Relaxed structures: I-42d AgGaS2(101) on Pc Ag2ZnSiS4(010)

3 cells of AgGaS2(101) on 2 of Ag2ZnSiS4(010), with [11-1] along [100]; the film is strained by +2.9% and −3.7% in the plane and +0.5% along its normal. The learned potential PET-MAD placed the film on the substrate, for up to three pairs of terminations. DFT then relaxed up to 6 Å on each side of the interface, with the rest of the substrate held and the rest of the film rigid, and the same atoms of each slab alone.

The interface (54 Ag, 30 Ga, 108 S, 12 Si and 12 Zn atoms), relaxed in r2SCAN+rVV10:
216
Lattice="6.4021 0 0 -0.1298 15.7153 0 0 0 57.6" pbc="T T F"
S 3.693 6.219 7.088
S 3.628 14.077 7.088
S 4.041 1.838 7.412
S 3.976 9.695 7.412
S 1.083 0.064 8.015
Ag 5.93 5.83 7.968
S 1.018 7.921 8.015
Ag 5.865 13.687 7.968
Si 3.239 0.031 8.228
Zn 6.156 1.883 8.153
Si 3.174 7.889 8.228
Zn 6.091 9.741 8.153
Ag 3.35 4.118 8.441
Ag 3.285 11.976 8.441
S 0.747 3.829 8.786
S 0.682 11.687 8.786
S 3.788 7.838 10.314
S 3.723 15.696 10.314
Ag -0.065 7.834 10.369
Ag -0.13 15.692 10.369
Si 0.008 3.986 10.791
Si -0.057 11.844 10.791
S 4.279 4.074 10.861
S 4.214 11.932 10.861
Ag 3.086 1.981 11.625
S 0.851 5.757 11.616
Zn 3.191 5.993 11.566
Ag 3.022 9.839 11.625
S 0.786 13.615 11.616
Zn 3.127 13.851 11.566
S 0.596 2.172 11.761
S 0.531 10.03 11.761
S 3.778 6.128 13.838
S 3.713 13.986 13.838
S 4.054 1.79 13.995
Zn 6.378 2.027 14.011
Ag 6.261 5.905 13.972
S 3.99 9.647 13.995
Zn 6.313 9.884 14.011
Ag 6.196 13.762 13.972
S 1.091 0.139 14.763
S 1.026 7.997 14.763
Si 3.217 0.037 14.862
Si 3.152 7.895 14.862
Ag 3.169 3.929 15.066
Ag 3.104 11.786 15.066
S 0.648 3.872 15.238
S 0.583 11.729 15.238
S 3.817 7.801 16.889
S 3.752 15.658 16.889
Ag 0 0 17.061
Ag -0.065 7.858 17.061
Si -0.017 3.966 17.265
Si -0.082 11.823 17.265
S 4.26 4.068 17.364
S 4.195 11.926 17.364
S 0.821 5.719 18.132
Zn 3.145 5.956 18.116
S 0.756 13.576 18.132
Zn 3.08 13.813 18.116
Ag 3.092 1.976 18.155
Ag 3.027 9.834 18.155
S 0.61 2.199 18.289
S 0.545 10.057 18.289
S 3.817 6.14 20.341
S 3.688 13.95 20.374
S 4.107 1.768 20.472
Ag 6.279 5.824 20.544
Zn -0.081 9.937 20.547
Ag 6.186 13.929 20.468
Zn 0.038 2.011 20.565
S 3.995 9.664 20.564
S 1.054 7.996 21.094
Si 3.25 0.042 21.358
Si 3.154 7.882 21.388
S 1.118 0.169 21.477
Ag 3.223 3.931 21.494
S 0.555 11.82 21.689
S 0.725 3.851 21.804
Ag 3.09 11.755 21.758
Ag 6.25 7.591 23.252
S 3.922 15.629 23.347
S 3.745 7.715 23.438
Si 0.043 4.005 23.839
S 4.304 3.975 23.782
Si -0.027 11.732 23.754
Ag 0.201 0.156 24.019
S 4.234 11.881 24.051
Zn 2.937 13.731 24.096
Ag 2.893 1.875 24.262
Ag 2.793 9.856 24.325
S 0.306 9.819 24.549
Zn 3.111 5.808 24.648
S 0.765 5.792 24.736
S 0.787 13.471 24.697
S 0.655 2.436 25.124
Ag 2.521 3.411 26.689
S 5.394 15.561 26.739
S 3.932 5.463 26.808
Ag 1.355 9.054 26.839
Ag 3.862 13.575 26.785
S 2.315 11.411 26.942
Ag 6.339 4.729 27.3
Ag 1.268 15.123 27.658
Ag 3.939 10.012 28.104
S 0.982 7.036 28.188
S 2.878 1.511 28.293
S 5.39 12.128 28.407
Ga 5.097 1.005 28.608
Ga 3.079 6.285 28.712
Ga 1.165 11.722 28.851
S 6.212 3.003 29.207
S 4.241 8.116 29.505
S 2.158 13.659 29.539
Ga 1.955 2.709 29.986
Ga 0.051 8.024 30.032
Ga 4.355 13.298 30.057
S 2.981 4.742 30.391
S 1.013 10.053 30.458
S 5.213 15.361 30.451
Ag 5.376 4.457 31.287
Ag 3.352 9.711 31.346
Ag 1.109 14.986 31.416
S 2.275 1.473 31.898
S 0.098 6.712 31.898
S 4.323 11.95 31.898
Ag 4.612 0.748 32.584
Ag 2.435 5.987 32.584
Ag 0.257 11.225 32.584
S 5.671 2.929 33.34
S 3.493 8.168 33.34
S 1.316 13.406 33.34
Ga 1.417 2.383 33.806
Ga 5.642 7.621 33.806
Ga 3.465 12.86 33.806
S 2.507 4.293 34.448
S 0.33 9.531 34.448
S 4.555 14.77 34.448
Ga 4.675 4.02 35.069
Ga 2.497 9.258 35.069
Ga 0.32 14.496 35.069
S 1.431 0.815 35.469
S 5.656 6.054 35.469
S 3.478 11.292 35.469
Ag 3.766 0.467 36.391
Ag 1.589 5.705 36.391
Ag 5.813 10.944 36.391
S 4.785 2.71 36.936
S 2.608 7.949 36.936
S 0.43 13.187 36.936
Ag 0.72 1.985 37.621
Ag 4.944 7.224 37.621
Ag 2.767 12.462 37.621
S 1.778 4.167 38.378
S 6.003 9.405 38.378
S 3.826 14.644 38.378
Ga 3.927 3.62 38.843
Ga 1.75 8.858 38.843
Ga 5.974 14.097 38.843
S 0.792 0.291 39.486
S 5.017 5.53 39.486
S 2.84 10.768 39.486
Ga 2.96 0.018 40.106
Ga 0.782 5.257 40.106
Ga 5.007 10.495 40.106
S 3.94 2.053 40.506
S 1.763 7.291 40.506
S 5.988 12.529 40.506
Ag 6.276 1.704 41.428
Ag 4.098 6.942 41.428
Ag 1.921 12.181 41.428
S 0.893 3.947 41.973
S 5.117 9.186 41.973
S 2.94 14.424 41.973
Ag 3.229 3.223 42.658
Ag 1.052 8.461 42.658
Ag 5.277 13.7 42.658
S 0.063 0.165 43.415
S 4.288 5.404 43.415
S 2.111 10.642 43.415
Ga 0.035 4.857 43.88
Ga 4.259 10.095 43.88
Ga 2.082 15.334 43.88
S 3.302 1.529 44.523
S 1.125 6.767 44.523
S 5.35 12.005 44.523
Ga 5.469 1.256 45.144
Ga 3.292 6.494 45.144
Ga 1.115 11.732 45.144
S 0.048 3.29 45.544
S 4.273 8.528 45.544
S 2.096 13.767 45.544
Ag 2.394 3.005 46.481
Ag 0.217 8.244 46.481
Ag 4.442 13.482 46.481
S 3.463 5.213 47.016
S 1.286 10.452 47.016
S 5.51 15.69 47.016
Ag 5.742 4.253 47.794
Ag 3.564 9.491 47.794
Ag 1.387 14.73 47.794
S 2.578 1.284 48.343
S 0.4 6.523 48.343
S 4.625 11.761 48.343
Ga 4.768 0.848 48.964
Ga 2.59 6.086 48.964
Ga 0.413 11.325 48.964
Ga 1.517 2.867 49.497
Ga 5.742 8.106 49.497
Ga 3.565 13.344 49.497
S 5.727 2.737 49.8
S 3.55 7.975 49.8
S 1.372 13.214 49.8
S 2.601 4.466 50.517
S 0.423 9.705 50.517
S 4.648 14.943 50.517

The strained slab of I-42d AgGaS2(101) alone (30 Ag, 30 Ga and 60 S atoms), relaxed in r2SCAN+rVV10:
120
Lattice="6.4021 0 0 -0.1298 15.7153 0 0 0 38.4" pbc="T T F"
S 6.11 0.583 7.26
S 3.933 5.82 7.26
S 1.757 11.059 7.26
Ag 3.346 3.577 7.666
Ag 1.171 8.816 7.665
Ag 5.393 14.055 7.665
Ag 5.82 4.79 8.539
Ag 3.643 10.03 8.541
Ag 1.464 15.267 8.541
S 3.078 1.601 8.94
S 0.901 6.84 8.94
S 5.126 12.079 8.94
Ga 5.305 1.091 9.277
Ga 3.128 6.329 9.277
Ga 0.951 11.567 9.277
S 6.333 2.995 10.117
S 4.156 8.233 10.117
S 1.979 13.472 10.118
Ga 2.128 2.774 10.662
Ga -0.049 8.012 10.662
Ga 4.176 13.251 10.662
S 3.071 4.818 11.036
S 0.893 10.057 11.035
S 5.119 15.295 11.036
Ag 5.389 4.519 12.014
Ag 3.212 9.757 12.013
Ag 1.035 14.995 12.013
S 2.292 1.468 12.532
S 0.114 6.707 12.532
S 4.339 11.945 12.532
Ag 4.628 0.744 13.217
Ag 2.451 5.982 13.217
Ag 0.274 11.22 13.217
S 5.687 2.925 13.974
S 3.51 8.163 13.974
S 1.332 13.402 13.974
Ga 1.433 2.378 14.439
Ga 5.658 7.617 14.439
Ga 3.481 12.855 14.439
S 2.524 4.288 15.082
S 0.346 9.527 15.082
S 4.571 14.765 15.082
Ga 4.691 4.015 15.703
Ga 2.513 9.253 15.703
Ga 0.336 14.492 15.703
S 1.447 0.811 16.103
S 5.672 6.049 16.103
S 3.494 11.287 16.103
Ag 3.782 0.462 17.024
Ag 1.605 5.701 17.024
Ag 5.83 10.939 17.024
S 4.801 2.705 17.57
S 2.624 7.944 17.57
S 0.447 13.182 17.57
Ag 0.736 1.981 18.255
Ag 4.961 7.219 18.255
Ag 2.783 12.458 18.255
S 1.794 4.162 19.012
S 6.019 9.4 19.012
S 3.842 14.639 19.012
Ga 3.943 3.615 19.477
Ga 1.766 8.854 19.477
Ga 5.991 14.092 19.477
S 0.809 0.287 20.12
S 5.033 5.525 20.12
S 2.856 10.764 20.12
Ga 2.976 0.014 20.741
Ga 0.798 5.252 20.741
Ga 5.023 10.491 20.741
S 3.957 2.048 21.14
S 1.779 7.286 21.14
S 6.004 12.525 21.14
Ag 6.292 1.699 22.062
Ag 4.114 6.938 22.062
Ag 1.937 12.176 22.062
S 0.909 3.943 22.607
S 5.134 9.181 22.607
S 2.956 14.42 22.607
Ag 3.245 3.218 23.292
Ag 1.068 8.456 23.292
Ag 5.293 13.695 23.292
S 0.08 0.161 24.049
S 4.304 5.399 24.049
S 2.127 10.638 24.049
Ga 0.051 4.852 24.514
Ga 4.276 10.091 24.514
Ga 2.098 15.329 24.514
S 3.318 1.524 25.157
S 1.141 6.762 25.157
S 5.366 12.001 25.157
Ga 5.486 1.251 25.778
Ga 3.308 6.489 25.778
Ga 1.131 11.728 25.778
S 0.064 3.285 26.178
S 4.289 8.523 26.178
S 2.112 13.762 26.178
Ag 2.411 3.001 27.115
Ag 0.233 8.239 27.115
Ag 4.458 13.477 27.115
S 3.479 5.209 27.65
S 1.302 10.447 27.65
S 5.527 15.686 27.65
Ag 5.758 4.248 28.428
Ag 3.581 9.487 28.428
Ag 1.403 14.725 28.428
S 2.594 1.28 28.977
S 0.417 6.518 28.977
S 4.641 11.756 28.977
Ga 4.784 0.843 29.598
Ga 2.607 6.081 29.598
Ga 0.429 11.32 29.598
Ga 1.533 2.862 30.131
Ga 5.758 8.101 30.131
Ga 3.581 13.339 30.131
S 5.743 2.732 30.434
S 3.566 7.971 30.434
S 1.388 13.209 30.434
S 2.617 4.461 31.151
S 0.44 9.7 31.151
S 4.664 14.938 31.151

The interface (54 Ag, 30 Ga, 108 S, 12 Si and 12 Zn atoms), relaxed in r2SCAN+rVV10:
216
Lattice="6.4021 0 0 -0.1298 15.7153 0 0 0 57.6" pbc="T T F"
S 3.693 6.219 7.036
S 3.628 14.077 7.036
S 4.041 1.838 7.36
S 3.976 9.695 7.36
Ag 5.93 5.83 7.916
Ag 5.865 13.687 7.916
S 1.083 0.064 7.963
S 1.018 7.921 7.963
Zn 6.156 1.883 8.101
Zn 6.091 9.741 8.101
Si 3.239 0.031 8.176
Si 3.174 7.889 8.176
Ag 3.35 4.118 8.389
Ag 3.285 11.976 8.389
S 0.747 3.829 8.734
S 0.682 11.687 8.734
Ag -0.065 7.834 10.317
S 3.788 7.838 10.262
Ag -0.13 15.692 10.317
S 3.723 15.696 10.262
Si 0.008 3.986 10.739
Si -0.057 11.844 10.739
S 4.279 4.074 10.808
S 4.214 11.932 10.808
Zn 3.191 5.993 11.514
Zn 3.127 13.851 11.514
Ag 3.086 1.981 11.573
S 0.851 5.757 11.564
Ag 3.022 9.839 11.573
S 0.786 13.615 11.564
S 0.596 2.172 11.709
S 0.531 10.03 11.709
S 3.778 6.128 13.786
S 3.713 13.986 13.786
S 4.054 1.79 13.943
Ag 6.261 5.905 13.92
S 3.99 9.647 13.943
Ag 6.196 13.762 13.92
Zn 6.378 2.027 13.958
Zn 6.313 9.884 13.958
S 1.091 0.139 14.711
S 1.026 7.997 14.711
Si 3.217 0.037 14.81
Si 3.152 7.895 14.81
Ag 3.169 3.929 15.014
Ag 3.104 11.786 15.014
S 0.648 3.872 15.186
S 0.583 11.729 15.186
S 3.817 7.801 16.836
S 3.752 15.658 16.836
Ag 0 0 17.008
Ag -0.065 7.858 17.008
Si -0.017 3.966 17.212
Si -0.082 11.823 17.212
S 4.26 4.068 17.312
S 4.195 11.926 17.312
Ag 3.092 1.976 18.103
S 0.821 5.719 18.08
Zn 3.145 5.956 18.064
Ag 3.027 9.834 18.103
S 0.756 13.576 18.08
Zn 3.08 13.813 18.064
S 0.61 2.199 18.236
S 0.545 10.057 18.236
S 3.866 6.199 20.275
S 3.691 14.041 20.343
S 4.057 9.644 20.441
Ag 6.156 13.851 20.405
S 4.001 1.757 20.47
Zn 6.32 1.937 20.468
Ag 6.348 5.771 20.519
Zn -0.021 9.892 20.5
S 1.056 7.97 21.171
Ag 3.114 4.02 21.274
Si 3.178 7.938 21.339
S 1.037 0.122 21.415
Si 3.173 0.051 21.433
Ag 3.178 11.791 21.417
S 0.685 11.808 21.576
S 0.645 3.698 21.748
S 3.76 7.794 23.395
S 3.849 0.036 23.493
Ag 6.303 7.937 23.508
S 4.106 3.889 23.602
Si 0.111 11.676 23.62
S 4.371 11.781 23.649
Si 6.211 3.95 23.709
Zn 2.871 5.729 23.828
Ag -0.058 15.677 23.785
S 0.715 5.691 24.494
Zn 3.522 13.704 24.516
S 1.054 13.446 24.582
S 0.683 10.039 24.713
Ag 3.197 9.942 24.941
S 0.057 2.223 25.033
Ag 2.409 1.148 25.379
S 3.14 3.339 26.545
S 4.569 13.551 26.628
Ga 0.444 13.385 26.846
S 0.65 7.914 26.95
Ga 5.265 2.809 27.02
S 3.876 9.821 27.472
S 1.613 15.282 27.489
S 6.356 4.627 27.759
Ga 2.637 7.985 27.829
Ga 6.085 9.589 28.07
Ga 3.741 14.905 28.235
Ga 2.062 4.181 28.32
S 0.724 11.654 28.332
S 5.094 1.092 28.549
S 3.277 6.147 28.839
Ag 2.974 11.359 29.544
Ag 0.933 0.81 29.688
Ag 5.739 6.135 29.696
S 6.316 8.5 30.125
S 4.051 13.585 30.093
S 2.12 2.949 30.24
Ag 0.055 12.631 30.61
Ag 4.543 2.244 30.724
Ag 2.192 7.478 30.697
S 3.217 9.753 31.526
S 5.41 4.486 31.573
S 1.013 14.891 31.583
Ga 1.147 3.96 32.026
Ga 5.371 9.198 32.026
Ga 3.194 14.437 32.026
S 4.414 0.631 32.669
S 2.237 5.87 32.669
S 0.059 11.108 32.669
Ga 0.179 0.358 33.289
Ga 4.404 5.597 33.289
Ga 2.227 10.835 33.289
S 1.16 2.392 33.689
S 5.385 7.631 33.689
S 3.207 12.869 33.689
Ag 3.495 2.044 34.611
Ag 1.318 7.282 34.611
Ag 5.543 12.521 34.611
S 4.514 4.287 35.156
S 2.337 9.526 35.156
S 0.16 14.764 35.156
Ag 0.449 3.562 35.841
Ag 4.674 8.801 35.841
Ag 2.496 14.039 35.841
S 3.685 0.505 36.598
S 1.508 5.744 36.598
S 5.732 10.982 36.598
Ga 3.656 5.197 37.063
Ga 1.479 10.435 37.063
Ga 5.704 15.674 37.063
S 0.522 1.868 37.706
S 4.746 7.107 37.706
S 2.569 12.345 37.706
Ga 2.689 1.595 38.327
Ga 0.511 6.834 38.327
Ga 4.736 12.072 38.327
S 3.67 3.63 38.727
S 1.492 8.868 38.727
S 5.717 14.106 38.727
Ag 6.005 3.281 39.648
Ag 3.828 8.52 39.648
Ag 1.65 13.758 39.648
S 2.799 0.286 40.193
S 0.622 5.524 40.193
S 4.847 10.763 40.193
Ag 2.959 4.8 40.878
Ag 0.781 10.038 40.878
Ag 5.006 15.277 40.878
S 6.195 1.742 41.635
S 4.017 6.981 41.635
S 1.84 12.219 41.635
Ga 1.941 1.196 42.1
Ga 6.166 6.434 42.1
Ga 3.989 11.672 42.1
S 3.031 3.106 42.743
S 0.854 8.344 42.743
S 5.079 13.583 42.743
Ga 5.198 2.833 43.364
Ga 3.021 8.071 43.364
Ga 0.844 13.309 43.364
S 6.179 4.867 43.764
S 4.002 10.105 43.764
S 1.825 15.344 43.764
Ag 2.112 4.518 44.685
Ag -0.065 9.757 44.685
Ag 4.16 14.995 44.685
S 5.309 1.523 45.23
S 3.132 6.762 45.23
S 0.954 12 45.23
Ag 1.257 0.733 45.934
Ag 5.482 5.971 45.934
Ag 3.304 11.21 45.934
S 2.25 2.948 46.672
S 0.073 8.186 46.672
S 4.297 13.425 46.672
Ga 4.403 2.416 47.111
Ga 2.225 7.655 47.111
Ga 0.048 12.893 47.111
S 5.509 4.308 47.815
S 3.331 9.546 47.815
S 1.154 14.785 47.815
Ga 1.263 3.948 48.498
Ga 5.488 9.187 48.498
Ga 3.31 14.425 48.498
S 4.593 0.744 48.693
S 2.415 5.982 48.693
S 0.238 11.221 48.693
Ag 0.611 0.948 49.389
Ag 4.835 6.186 49.389
Ag 2.658 11.425 49.389
Ag 3.146 1.965 50.079
Ag 0.969 7.203 50.079
Ag 5.193 12.442 50.079
S 1.152 3.085 50.564
S 5.377 8.324 50.564
S 3.199 13.562 50.564

The strained slab of I-42d AgGaS2(101) alone (30 Ag, 30 Ga and 60 S atoms), relaxed in r2SCAN+rVV10:
120
Lattice="6.4021 0 0 -0.1298 15.7153 0 0 0 38.4" pbc="T T F"
S 2.921 3.193 7.202
S 0.745 8.432 7.201
S 4.97 13.671 7.2
S 6.167 4.733 8.091
S 3.989 9.972 8.09
S 1.812 15.208 8.091
Ga 4.826 2.968 8.233
Ga 2.65 8.206 8.233
Ga 0.472 13.444 8.231
Ga 1.871 4.352 8.807
Ga 6.096 9.591 8.806
Ga 3.919 14.828 8.806
S 5.212 1.083 9.344
S 3.036 6.323 9.344
S 0.858 11.561 9.344
Ag 1.218 0.787 10.186
Ag 5.443 6.027 10.186
Ag 3.265 11.265 10.186
S 2.023 3.099 10.746
S 6.249 8.338 10.746
S 4.071 13.576 10.746
Ag 4.356 2.322 11.405
Ag 2.179 7.561 11.405
Ag 0.002 12.799 11.405
S 5.419 4.503 12.194
S 3.241 9.742 12.195
S 1.064 14.98 12.195
Ga 1.167 3.964 12.661
Ga 5.391 9.202 12.661
Ga 3.214 14.441 12.661
S 4.434 0.635 13.304
S 2.257 5.874 13.304
S 0.08 11.112 13.304
Ga 0.199 0.362 13.925
Ga 4.424 5.601 13.925
Ga 2.247 10.839 13.925
S 1.18 2.396 14.325
S 5.405 7.635 14.325
S 3.228 12.873 14.325
Ag 3.515 2.048 15.246
Ag 1.338 7.286 15.246
Ag 5.563 12.525 15.246
S 4.535 4.291 15.791
S 2.357 9.53 15.791
S 0.18 14.768 15.791
Ag 0.469 3.566 16.477
Ag 4.694 8.805 16.477
Ag 2.517 14.043 16.477
S 3.705 0.509 17.233
S 1.528 5.748 17.233
S 5.753 10.986 17.233
Ga 3.677 5.201 17.698
Ga 1.499 10.439 17.698
Ga 5.724 15.678 17.698
S 0.542 1.872 18.341
S 4.767 7.111 18.341
S 2.589 12.349 18.341
Ga 2.709 1.599 18.962
Ga 0.532 6.838 18.962
Ga 4.757 12.076 18.962
S 3.69 3.634 19.362
S 1.513 8.872 19.362
S 5.737 14.11 19.362
Ag 6.025 3.285 20.283
Ag 3.848 8.524 20.283
Ag 1.671 13.762 20.283
S 2.82 0.29 20.829
S 0.642 5.528 20.829
S 4.867 10.767 20.829
Ag 2.979 4.804 21.514
Ag 0.802 10.042 21.514
Ag 5.026 15.28 21.514
S 6.215 1.746 22.271
S 4.038 6.985 22.271
S 1.86 12.223 22.271
Ga 1.961 1.2 22.736
Ga 6.186 6.438 22.736
Ga 4.009 11.677 22.736
S 3.052 3.11 23.379
S 0.874 8.348 23.379
S 5.099 13.587 23.379
Ga 5.219 2.837 24
Ga 3.042 8.075 24
Ga 0.864 13.313 24
S 6.2 4.871 24.399
S 4.022 10.109 24.399
S 1.845 15.348 24.399
Ag 2.133 4.522 25.321
Ag -0.044 9.761 25.321
Ag 4.18 14.999 25.321
S 5.329 1.527 25.866
S 3.152 6.766 25.866
S 0.975 12.004 25.866
Ag 1.277 0.737 26.57
Ag 5.502 5.975 26.57
Ag 3.324 11.214 26.57
S 2.27 2.952 27.308
S 0.093 8.19 27.308
S 4.318 13.429 27.308
Ga 4.423 2.42 27.747
Ga 2.246 7.659 27.747
Ga 0.069 12.897 27.747
S 5.529 4.312 28.451
S 3.352 9.55 28.451
S 1.174 14.789 28.451
Ga 1.283 3.952 29.134
Ga 5.508 9.191 29.134
Ga 3.331 14.429 29.134
S 4.613 0.748 29.329
S 2.436 5.987 29.329
S 0.258 11.225 29.329
Ag 0.631 0.952 30.025
Ag 4.855 6.19 30.025
Ag 2.678 11.429 30.025
Ag 3.166 1.969 30.715
Ag 0.989 7.207 30.715
Ag 5.214 12.446 30.715
S 1.172 3.089 31.2
S 5.397 8.328 31.2
S 3.22 13.566 31.2
